Relaxed surfaces of OSr2Te (P4/nmm)

Miller indices refer to the conventional cell with roughly a = 4.5 Å, c = 11.7 Å. A slab's termination, or an adsorbate's site, needn't be the most stable one. Unless it was free, the lattice is the bulk crystal's, which may come from another functional.

A (001) slab (2 O, 4 Sr and 2 Te atoms), relaxed in r2SCAN with the first 2 atoms held:
8
Lattice="4.6872 0 0 0 4.6872 0 0 0 23.4716" pbc="T T F"
Te 1.172 1.172 11.02
Sr 3.515 3.515 11.121
Te 3.515 3.515 7.707
Sr 1.172 1.172 7.78
Sr 1.172 1.172 14.428
O 3.515 1.172 15.081
O 1.172 3.515 15.081
Sr 3.515 3.515 15.746
